Crystal record: Rb2SnTeO6 (R3)

This crystal was derived from K2SnTeO6 (R3; itself a constructed crystal) by replacing K by Rb.

Method
r2SCAN: meta-GGA DFT (our DFT code), gave the structure
HSE06: hybrid DFT (our DFT code), at the r2SCAN geometry
PBEsol: plane-wave DFT (our DFT code), relaxed for itself

Computing times, on virtual CPUs of a shared AMD EPYC server
Method | k-points | One run
r2SCAN (our DFT code) | 6×6×6 | 88 s on 1 CPU
PBEsol (our DFT code) | 6×6×6 | 46 s on 1 CPU
r2SCAN+D3(BJ) (our DFT code) | 6×6×6 | 61 s on 1 CPU
TASK (VASP) | 6×6×6 | not given
HSE06 (our DFT code) | 3×3×3 | 48 s on 1 CPU
One run is the wall time to compute the 10-atom cell from scratch, at fixed geometry with those k-points, plus any analysis of its bands, orbitals and charges, which differs between methods.

Spin-orbit coupling is left out of the properties listed below, though the crystal holds Te.

Structure
{"space_group": "R3 (No. 146, hexagonal axes)", "abc_angstrom": [5.467, 5.467, 19.363], "angles": [90, 90, 120], "sites": [["O", "9b", 0.4091, 0.022, 0.1989], ["O", "9b", 0.6036, 0.0146, 0.0815], ["Rb", "3a", 0, 0, 0.0017], ["Rb", "3a", 0, 0, 0.2809], ["Sn", "3a", 0, 0, 0.476], ["Te", "3a", 0, 0, 0.8055]]}

Rb has 3 O at 2.70 Å; Sn has 6 O at 2.08 to 2.10 Å; Te has 6 O at 1.95 to 1.96 Å.

Properties
Property | r2SCAN | HSE06 | PBEsol
Band gap (eV) | 3.19 | 4.24 | 2.51
Formation energy (eV/atom) | −1.638 | n/a | −1.552
Volume per atom (Å³) | 16.71 | n/a | 16.67
Mean static permittivity | 7.3 | n/a | 7.9
Bulk modulus (GPa) | n/a | n/a | 62
Harmonic-mean electron mass (m_e) | 0.452 | n/a | 0.445

In r2SCAN the gap is indirect; the valence edge is mainly O p. TASK in the program VASP disagrees on the harmonic-mean electron mass, giving 0.619 m_e. The hybrid M06 in the program VASP has no result, as it failed a test of convergence.

Stability
At 0 K, r2SCAN finds no imaginary vibration at the zone centre.